Relaxed structures: P-3m1 SiTe2(0001) on Pnma PdSi(111)

7 cells of SiTe2(0001) on 2 of PdSi(111), with [1-100] along [1-10]; the film is strained by +3.0% and −0.4% in the plane and −1.2% along its normal. The learned potential PET-MAD placed the film on the substrate, for up to three pairs of terminations. DFT then relaxed up to 6 Å on each side of the interface, with the rest of the substrate held and the rest of the film rigid, and the same atoms of each slab alone.

The interface (40 Pd, 54 Si and 28 Te atoms), relaxed in r2SCAN+rVV10:
122
Lattice="6.5564 0 0 3.007 13.6065 0 0 0 38.4" pbc="T T F"
Si 4.129 2.334 7.471
Si 2.355 9.137 7.471
Pd 5.799 0.563 7.707
Si 2.203 5.691 7.669
Si 6.369 6.335 7.684
Pd 4.025 7.367 7.707
Si 6.984 12.494 7.669
Si 4.594 13.138 7.684
Pd 4.732 4.612 7.963
Pd 2.957 11.416 7.963
Si 6.537 2.949 8.074
Si 4.762 9.753 8.074
Pd 2.277 3.467 8.774
Pd 7.059 10.27 8.774
Pd 3.245 0.793 9.248
Pd 8.026 7.596 9.248
Si 5.672 1.265 9.955
Si 3.897 8.068 9.955
Si 1.5 5.376 10.217
Pd 5.624 6.286 10.185
Si 6.282 12.179 10.217
Pd 3.849 13.089 10.185
Si 4.023 4.442 10.294
Si 8.805 11.246 10.294
Pd 6.487 3.557 10.561
Pd 4.713 10.361 10.561
Si 1.644 1.83 10.675
Si 6.426 8.633 10.675
Pd 4.074 2.304 11.517
Pd 2.3 9.108 11.517
Pd 3.194 6.381 11.746
Pd 7.976 13.184 11.746
Si 0.834 0.041 12.542
Si 5.616 6.844 12.542
Pd 7.363 5.121 12.758
Pd 5.588 11.924 12.758
Si 5.796 3.258 12.931
Si 3.225 4.226 12.913
Si 4.021 10.061 12.931
Si 8.007 11.03 12.913
Pd 1.658 2.364 13.087
Pd 6.44 9.167 13.087
Si 3.405 0.64 13.303
Si 8.187 7.444 13.303
Pd 5.824 1.086 14.093
Pd 4.049 7.89 14.093
Pd 4.973 5.161 14.359
Pd 3.203 11.974 14.387
Si 7.394 5.631 15.152
Si 5.615 12.431 15.173
Pd 2.582 3.888 15.395
Pd 7.369 10.7 15.383
Si 4.962 2.987 15.51
Si 3.199 9.808 15.541
Si 1.003 2.023 15.572
Si 5.778 8.868 15.57
Pd 3.41 1.129 15.696
Pd 8.195 7.938 15.7
Si 3.39 6.211 15.883
Si 8.19 13.019 15.936
Pd 5.798 6.689 16.688
Pd 4.061 13.489 16.783
Pd 6.685 3.971 16.893
Pd 4.937 10.81 16.949
Si 2.549 4.454 17.826
Si 7.33 11.256 17.838
Pd 4.375 2.757 17.91
Pd 2.584 9.577 17.921
Si 6.728 1.834 18.116
Si 4.925 8.629 18.101
Si 2.823 0.901 18.199
Pd 3.336 6.809 18.173
Si 7.56 7.676 18.176
Pd 8.172 13.586 18.252
Si 5.046 5.045 18.505
Si 3.33 11.811 18.687
Pd 7.369 5.53 19.145
Pd 5.637 12.374 19.279
Pd 1.935 2.761 19.424
Pd 6.694 9.496 19.407
Te 5.268 6.339 20.871
Te 2.064 0.649 21.178
Te 8.435 12.433 21.151
Te 5.369 2.637 21.323
Te 1.948 8.58 21.299
Te 5.092 10.428 21.305
Te 1.986 4.57 21.418
Si 4.271 4.524 22.837
Si 4.248 0.79 22.866
Si 7.319 10.464 22.922
Si 7.433 6.683 22.976
Si 3.97 12.439 22.974
Si 0.824 2.809 23.127
Si 4.041 8.617 23.22
Te 6.221 12.454 24.45
Te 6.42 0.711 24.493
Te 3.138 2.646 24.481
Te 3.054 6.537 24.473
Te 6.309 4.701 24.555
Te 6.314 8.569 24.555
Te 2.936 10.554 24.564
Te 2.106 0.734 27.958
Te 5.345 2.678 27.958
Te 2.028 4.622 27.958
Te 5.268 6.566 27.958
Te 1.951 8.51 27.958
Te 5.19 10.453 27.958
Te 8.43 12.397 27.958
Si 4.298 0.717 29.57
Si 0.981 2.661 29.57
Si 4.221 4.605 29.57
Si 7.46 6.549 29.57
Si 4.143 8.492 29.57
Si 7.383 10.436 29.57
Si 4.066 12.38 29.57
Te 6.488 0.723 31.162
Te 3.171 2.667 31.162
Te 6.41 4.61 31.162
Te 3.093 6.554 31.162
Te 6.333 8.498 31.162
Te 3.016 10.442 31.162
Te 6.255 12.386 31.162

The slab of Pnma PdSi(111) alone (40 Pd and 40 Si atoms), relaxed in r2SCAN+rVV10:
80
Lattice="6.5564 0 0 3.007 13.6065 0 0 0 25.6" pbc="T T F"
Si 4.129 2.334 6.883
Si 2.355 9.137 6.883
Pd 5.799 0.563 7.119
Si 2.203 5.691 7.081
Si 6.369 6.335 7.096
Pd 4.025 7.367 7.119
Si 6.984 12.494 7.081
Si 4.594 13.138 7.096
Pd 4.732 4.612 7.375
Pd 2.957 11.416 7.375
Si 6.537 2.949 7.486
Si 4.762 9.753 7.486
Pd 2.277 3.467 8.186
Pd 7.059 10.27 8.186
Pd 3.245 0.793 8.66
Pd 8.026 7.596 8.66
Si 5.672 1.265 9.367
Si 3.897 8.068 9.367
Si 1.5 5.376 9.629
Pd 5.624 6.286 9.597
Si 6.282 12.179 9.629
Pd 3.849 13.089 9.597
Si 4.023 4.442 9.706
Si 8.805 11.246 9.706
Pd 6.487 3.557 9.973
Pd 4.713 10.361 9.973
Si 1.644 1.83 10.087
Si 6.426 8.633 10.087
Pd 4.074 2.304 10.929
Pd 2.3 9.108 10.929
Pd 3.194 6.381 11.158
Pd 7.976 13.184 11.158
Si 0.834 0.041 11.954
Si 5.616 6.844 11.954
Pd 7.363 5.121 12.17
Pd 5.588 11.924 12.17
Si 5.796 3.258 12.343
Si 3.225 4.226 12.325
Si 4.021 10.061 12.343
Si 8.007 11.03 12.325
Pd 1.658 2.364 12.499
Pd 6.44 9.167 12.499
Si 3.405 0.64 12.715
Si 8.187 7.444 12.715
Pd 5.824 1.086 13.505
Pd 4.049 7.89 13.505
Pd 4.971 5.166 13.76
Pd 3.196 11.969 13.76
Si 7.405 5.637 14.585
Si 5.631 12.44 14.585
Pd 2.593 3.892 14.821
Pd 7.374 10.695 14.821
Si 4.966 2.991 14.929
Si 3.191 9.794 14.929
Si 1.01 2.046 14.986
Si 5.792 8.849 14.986
Pd 3.426 1.116 15.145
Pd 8.207 7.919 15.145
Si 3.432 6.216 15.309
Si 8.213 13.019 15.309
Pd 5.811 6.71 16.131
Pd 4.036 13.514 16.131
Pd 6.693 3.969 16.281
Pd 4.918 10.772 16.281
Pd 4.399 2.758 17.322
Si 2.639 4.484 17.276
Pd 2.624 9.561 17.323
Si 7.42 11.287 17.276
Pd 5.12 0.01 17.59
Si 6.681 1.827 17.557
Pd 3.345 6.813 17.59
Si 4.906 8.631 17.558
Si 2.827 0.934 17.703
Si 7.609 7.738 17.704
Si 5.085 5.036 18.014
Si 3.31 11.839 18.014
Pd 7.391 5.545 18.424
Pd 5.616 12.348 18.424
Pd 1.859 2.799 18.72
Pd 6.641 9.602 18.72

The strained slab of P-3m1 SiTe2(0001) alone (14 Si and 28 Te atoms), relaxed in r2SCAN+rVV10:
42
Lattice="6.5564 0 0 3.007 13.6065 0 0 0 23.04" pbc="T T F"
Te 1.977 0.833 6.549
Te 5.217 2.774 6.549
Te 5.063 10.548 6.55
Te 8.301 12.494 6.549
Te 1.9 4.719 6.551
Te 5.14 6.66 6.551
Te 8.379 8.606 6.55
Si 4.184 0.817 8.142
Si 0.867 2.761 8.144
Si 4.107 4.703 8.145
Si 7.347 6.65 8.145
Si 4.029 8.591 8.145
Si 7.268 10.537 8.144
Si 3.952 12.48 8.142
Te 6.387 0.802 9.739
Te 3.071 2.743 9.74
Te 6.31 4.691 9.741
Te 2.994 6.632 9.742
Te 6.234 8.579 9.743
Te 2.916 10.523 9.74
Te 6.155 12.467 9.738
Te 2.017 0.778 13.107
Te 5.256 2.721 13.107
Te 1.94 4.665 13.107
Te 5.179 6.609 13.107
Te 8.418 8.553 13.107
Te 5.101 10.497 13.107
Te 8.341 12.44 13.107
Si 4.21 0.76 14.718
Si 0.893 2.704 14.718
Si 4.132 4.648 14.718
Si 7.372 6.592 14.718
Si 4.055 8.536 14.718
Si 7.294 10.479 14.718
Si 3.977 12.423 14.718
Te 6.399 0.766 16.31
Te 3.082 2.71 16.31
Te 6.321 4.654 16.31
Te 3.005 6.597 16.31
Te 6.244 8.541 16.31
Te 2.927 10.485 16.31
Te 6.167 12.429 16.31

The interface (40 Pd, 54 Si and 28 Te atoms), relaxed in r2SCAN+rVV10:
122
Lattice="6.5564 0 0 3.007 13.6065 0 0 0 38.4" pbc="T T F"
Pd 3.446 0.49 7.389
Pd 1.671 7.293 7.389
Si 5.744 1.084 7.772
Si 3.969 7.887 7.772
Si 1.625 5.044 8.018
Si 6.407 11.847 8.018
Pd 5.692 6.141 8.121
Pd 3.917 12.944 8.121
Si 3.985 4.408 8.151
Si 8.766 11.211 8.151
Pd 6.48 3.381 8.35
Pd 4.705 10.184 8.35
Si 1.674 1.706 8.471
Si 6.456 8.51 8.471
Pd 4.104 2.253 9.381
Pd 2.329 9.056 9.381
Pd 3.266 6.35 9.706
Pd 8.047 13.153 9.706
Si 0.874 0.01 10.376
Si 5.655 6.813 10.376
Pd 7.399 5.051 10.587
Pd 5.624 11.855 10.587
Si 3.252 4.153 10.687
Si 8.033 10.957 10.687
Si 5.837 3.221 10.751
Si 4.062 10.024 10.751
Pd 1.685 2.309 10.945
Pd 6.467 9.112 10.945
Si 3.406 0.571 11.133
Si 1.631 7.374 11.133
Pd 5.848 1.068 11.939
Pd 4.073 7.871 11.939
Pd 4.976 5.14 12.189
Pd 3.201 11.943 12.189
Si 7.391 5.597 12.973
Si 5.616 12.4 12.973
Pd 2.581 3.873 13.189
Pd 7.363 10.677 13.189
Si 5 2.979 13.345
Si 3.225 9.782 13.345
Si 1.014 2.01 13.362
Si 5.796 8.814 13.362
Pd 3.433 1.116 13.518
Pd 8.215 7.919 13.518
Si 3.405 6.196 13.734
Si 8.187 12.999 13.734
Pd 5.819 6.638 14.515
Pd 4.049 13.461 14.528
Pd 6.743 3.906 14.792
Pd 4.981 10.724 14.803
Si 2.623 4.365 15.605
Si 7.383 11.212 15.611
Pd 2.566 9.47 15.74
Pd 4.356 2.652 15.815
Si 4.978 8.547 15.948
Si 2.791 0.781 16.01
Si 6.769 1.758 16.015
Si 7.575 7.579 15.976
Pd 3.436 6.7 16.153
Pd 8.208 13.51 16.166
Si 5.202 4.989 16.349
Si 3.412 11.79 16.342
Pd 7.629 5.398 17.118
Pd 5.807 12.211 17.166
Pd 6.742 9.453 17.324
Pd 1.995 2.681 17.451
Si 2.57 9.992 18.174
Si 4.376 3.256 18.271
Pd 4.355 8.357 18.35
Pd 6.122 1.545 18.441
Pd 5.215 5.666 18.624
Si 2.625 6.723 18.645
Pd 3.333 12.406 18.628
Si 2.083 0.58 18.707
Si 6.865 7.467 18.756
Si 7.428 13.435 18.761
Si 6.87 3.83 18.885
Si 5.041 10.604 18.996
Pd 7.379 11.076 19.432
Pd 2.777 4.494 19.566
Te 0.798 0.757 21.134
Te 3.987 6.628 21.147
Te 7.26 8.745 21.206
Te 7.211 4.637 21.303
Te 3.991 2.713 21.373
Te 3.849 10.574 21.368
Te 7.149 12.588 21.527
Si 5.061 8.714 22.911
Si 1.831 2.785 22.966
Si 4.947 4.65 22.998
Si 1.77 6.79 22.981
Si 4.89 12.492 22.953
Si 8.19 10.627 23.215
Si 5.13 0.927 23.264
Te 6.077 6.705 24.406
Te 2.803 4.766 24.503
Te 2.847 8.597 24.539
Te 2.882 0.852 24.585
Te 6.183 2.902 24.619
Te 5.968 10.573 24.599
Te 9.316 12.552 24.636
Te 0.689 0.896 27.999
Te 3.928 2.84 27.999
Te 7.168 4.784 27.999
Te 3.85 6.727 27.999
Te 7.09 8.671 27.999
Te 3.773 10.615 27.999
Te 7.013 12.559 27.999
Si 5.052 0.913 29.61
Si 1.735 2.857 29.61
Si 4.975 4.801 29.61
Si 1.658 6.745 29.61
Si 4.897 8.688 29.61
Si 8.137 10.632 29.61
Si 4.82 12.576 29.61
Te 2.863 0.908 31.202
Te 6.103 2.851 31.202
Te 2.785 4.795 31.202
Te 6.025 6.739 31.202
Te 2.708 8.683 31.202
Te 5.948 10.627 31.202
Te 9.187 12.57 31.202

The slab of Pnma PdSi(111) alone (40 Pd and 40 Si atoms), relaxed in r2SCAN+rVV10:
80
Lattice="6.5564 0 0 3.007 13.6065 0 0 0 25.6" pbc="T T F"
Pd 3.446 0.49 6.838
Pd 1.671 7.293 6.838
Si 5.744 1.084 7.221
Si 3.969 7.887 7.221
Si 1.625 5.044 7.466
Si 6.407 11.847 7.466
Si 3.985 4.408 7.599
Pd 5.692 6.141 7.569
Si 8.766 11.211 7.599
Pd 3.917 12.944 7.569
Pd 6.48 3.381 7.798
Pd 4.705 10.184 7.798
Si 1.674 1.706 7.919
Si 6.456 8.51 7.919
Pd 4.104 2.253 8.829
Pd 2.329 9.056 8.829
Pd 3.266 6.35 9.154
Pd 8.047 13.153 9.154
Si 0.874 0.01 9.824
Si 5.655 6.813 9.824
Pd 7.399 5.051 10.036
Pd 5.624 11.855 10.036
Si 3.252 4.153 10.136
Si 8.033 10.957 10.136
Si 5.837 3.221 10.2
Si 4.062 10.024 10.2
Pd 1.685 2.309 10.394
Pd 6.467 9.112 10.394
Si 3.406 0.571 10.582
Si 1.631 7.374 10.582
Pd 5.848 1.068 11.387
Pd 4.073 7.871 11.387
Pd 4.976 5.14 11.637
Pd 3.201 11.943 11.637
Si 7.391 5.597 12.422
Si 5.616 12.4 12.422
Pd 2.581 3.873 12.637
Pd 7.363 10.677 12.637
Si 1.014 2.01 12.811
Si 5 2.979 12.793
Si 5.796 8.814 12.811
Si 3.225 9.782 12.793
Pd 3.433 1.116 12.967
Pd 8.215 7.919 12.967
Si 3.405 6.196 13.182
Si 8.187 12.999 13.182
Pd 5.828 6.66 13.973
Pd 4.053 13.463 13.974
Pd 6.74 3.916 14.209
Pd 4.965 10.72 14.209
Si 2.626 4.403 15.051
Si 7.408 11.206 15.051
Pd 4.366 2.676 15.249
Pd 2.592 9.479 15.249
Si 6.758 1.769 15.431
Si 4.984 8.573 15.431
Si 2.792 0.825 15.461
Si 7.574 7.628 15.461
Pd 3.421 6.724 15.591
Pd 8.203 13.527 15.591
Si 5.175 4.985 15.783
Si 3.4 11.788 15.783
Pd 7.538 5.432 16.488
Pd 5.764 12.236 16.487
Pd 1.96 2.708 16.804
Pd 6.742 9.512 16.804
Pd 6.126 1.628 17.825
Si 4.35 3.292 17.765
Pd 4.351 8.431 17.825
Si 2.575 10.095 17.765
Si 2.075 0.572 18.04
Pd 5.099 5.682 18.023
Si 6.857 7.376 18.04
Pd 3.324 12.486 18.023
Si 2.692 6.752 18.208
Si 7.473 13.556 18.208
Si 6.82 3.914 18.422
Si 5.045 10.717 18.422
Pd 2.566 4.498 18.791
Pd 7.348 11.301 18.791

The interface (40 Pd, 54 Si and 28 Te atoms), relaxed in r2SCAN+rVV10:
122
Lattice="6.5564 0 0 3.007 13.6065 0 0 0 38.4" pbc="T T F"
Pd 2.421 3.44 7.313
Pd 7.203 10.243 7.313
Pd 3.433 0.661 7.613
Pd 1.658 7.464 7.613
Si 5.712 1.195 8.073
Si 3.937 7.998 8.073
Si 1.464 5.291 8.393
Pd 5.691 6.219 8.44
Si 6.245 12.094 8.393
Pd 3.916 13.022 8.44
Si 4.134 4.405 8.527
Si 8.915 11.208 8.527
Pd 6.433 3.47 8.739
Pd 4.658 10.273 8.739
Si 1.631 1.758 8.771
Si 6.413 8.561 8.771
Pd 4.136 2.243 9.78
Pd 2.361 9.046 9.78
Pd 3.231 6.341 9.935
Pd 8.013 13.144 9.935
Si 0.857 0.019 10.723
Si 5.638 6.822 10.723
Pd 7.397 5.086 10.93
Pd 5.622 11.889 10.93
Si 3.248 4.185 11.036
Si 8.03 10.988 11.036
Si 5.836 3.244 11.127
Si 4.061 10.047 11.127
Pd 1.668 2.331 11.231
Pd 6.45 9.134 11.231
Si 3.401 0.584 11.462
Si 8.182 7.387 11.462
Pd 5.835 1.065 12.254
Pd 4.061 7.868 12.254
Pd 4.972 5.151 12.52
Pd 3.197 11.954 12.52
Si 7.391 5.597 13.311
Si 5.616 12.4 13.311
Pd 2.581 3.873 13.527
Pd 7.363 10.677 13.527
Si 1.014 2.01 13.7
Si 5 2.979 13.683
Si 5.796 8.814 13.7
Si 3.225 9.782 13.683
Pd 3.433 1.116 13.856
Pd 8.215 7.919 13.856
Si 3.405 6.196 14.072
Si 8.187 12.999 14.072
Pd 5.818 6.647 14.841
Pd 4.051 13.454 14.862
Pd 6.753 3.921 15.114
Pd 4.966 10.718 15.125
Si 2.614 4.35 15.969
Si 7.407 11.161 15.972
Pd 4.357 2.642 16.1
Pd 2.611 9.445 16.158
Si 2.793 0.799 16.327
Si 6.802 1.781 16.34
Si 7.569 7.603 16.3
Si 5.017 8.555 16.329
Pd 3.442 6.692 16.465
Pd 8.228 13.51 16.484
Si 5.176 4.95 16.643
Si 3.392 11.775 16.65
Pd 7.625 5.428 17.45
Pd 5.842 12.216 17.5
Pd 2.04 2.69 17.838
Pd 6.809 9.485 17.796
Si 4.31 3.226 18.622
Pd 6.152 1.575 18.691
Pd 4.331 8.287 18.699
Si 2.489 10.004 18.796
Pd 5.149 5.565 18.912
Pd 3.301 12.394 18.938
Si 2.098 0.552 19.044
Si 6.963 7.371 18.971
Si 7.507 13.469 18.96
Si 2.711 6.497 19.051
Si 5.009 10.566 19.106
Si 6.99 3.894 19.313
Te 5.479 7.107 21.24
Te 2.139 5.045 21.277
Te 5.463 3.095 21.372
Te 2.139 9.066 21.416
Te 8.627 12.797 21.415
Te 2.263 1.23 21.545
Te 5.451 10.999 21.555
Si 7.648 6.974 23.047
Si 4.492 1.144 23.146
Si 4.417 5.071 23.082
Si 4.308 9.076 23.105
Si 7.671 10.811 23.161
Si 4.255 12.948 23.206
Si 1.051 3.188 23.272
Te 3.355 3.169 24.617
Te 3.273 7.026 24.551
Te 6.529 8.916 24.629
Te 6.649 1.234 24.749
Te 6.564 5.181 24.68
Te 3.245 10.894 24.718
Te 6.463 12.822 24.662
Te 2.355 1.166 28.085
Te 5.595 3.11 28.085
Te 2.278 5.054 28.085
Te 5.517 6.998 28.085
Te 2.2 8.941 28.085
Te 5.44 10.885 28.085
Te 8.679 12.829 28.085
Si 4.548 1.149 29.697
Si 1.231 3.093 29.697
Si 4.471 5.037 29.697
Si 7.71 6.98 29.697
Si 4.393 8.924 29.697
Si 7.632 10.868 29.697
Si 4.316 12.812 29.697
Te 6.737 1.155 31.289
Te 3.42 3.098 31.289
Te 6.66 5.042 31.289
Te 3.343 6.986 31.289
Te 6.582 8.93 31.289
Te 3.265 10.874 31.289
Te 6.505 12.817 31.289

The slab of Pnma PdSi(111) alone (40 Pd and 40 Si atoms), relaxed in r2SCAN+rVV10:
80
Lattice="6.5564 0 0 3.007 13.6065 0 0 0 25.6" pbc="T T F"
Pd 2.421 3.44 6.888
Pd 7.203 10.243 6.888
Pd 3.433 0.661 7.188
Pd 1.658 7.464 7.188
Si 5.712 1.195 7.647
Si 3.937 7.998 7.647
Si 1.464 5.291 7.968
Pd 5.691 6.219 8.015
Si 6.245 12.094 7.968
Pd 3.916 13.022 8.015
Si 4.134 4.405 8.101
Si 8.915 11.208 8.101
Si 1.631 1.758 8.345
Pd 6.433 3.47 8.314
Si 6.413 8.561 8.345
Pd 4.658 10.273 8.314
Pd 4.136 2.243 9.355
Pd 2.361 9.046 9.355
Pd 3.231 6.341 9.51
Pd 8.013 13.144 9.51
Si 0.857 0.019 10.297
Si 5.638 6.822 10.297
Pd 7.397 5.086 10.505
Pd 5.622 11.889 10.505
Si 3.248 4.185 10.61
Si 8.03 10.988 10.61
Si 5.836 3.244 10.701
Si 4.061 10.047 10.701
Pd 1.668 2.331 10.806
Pd 6.45 9.134 10.806
Si 3.401 0.584 11.037
Si 8.182 7.387 11.037
Pd 5.835 1.065 11.829
Pd 4.061 7.868 11.829
Pd 4.972 5.151 12.095
Pd 3.197 11.954 12.095
Si 7.391 5.597 12.886
Si 5.616 12.4 12.886
Pd 2.581 3.873 13.102
Pd 7.363 10.677 13.102
Si 1.014 2.01 13.275
Si 5 2.979 13.258
Si 5.796 8.814 13.275
Si 3.225 9.782 13.258
Pd 3.433 1.116 13.431
Pd 8.215 7.919 13.431
Si 3.405 6.196 13.647
Si 8.187 12.999 13.647
Pd 5.831 6.659 14.45
Pd 4.056 13.462 14.45
Pd 6.753 3.923 14.668
Pd 4.979 10.726 14.668
Si 2.627 4.374 15.544
Si 7.409 11.178 15.544
Pd 4.374 2.662 15.692
Pd 2.599 9.465 15.692
Si 6.794 1.783 15.909
Si 5.019 8.586 15.909
Si 2.773 0.847 15.971
Pd 3.421 6.726 16.011
Si 7.554 7.65 15.971
Pd 8.203 13.529 16.011
Si 5.165 4.965 16.244
Si 3.39 11.768 16.244
Pd 7.561 5.434 16.971
Pd 5.787 12.238 16.971
Pd 1.983 2.756 17.403
Pd 6.764 9.559 17.403
Pd 6.065 1.642 18.226
Si 4.228 3.328 18.218
Pd 4.291 8.445 18.226
Si 2.453 10.131 18.218
Si 2.053 0.554 18.54
Pd 4.99 5.718 18.473
Si 2.69 6.715 18.526
Si 6.834 7.357 18.54
Pd 3.215 12.521 18.473
Si 7.472 13.518 18.526
Si 6.644 3.924 18.735
Si 4.869 10.727 18.735
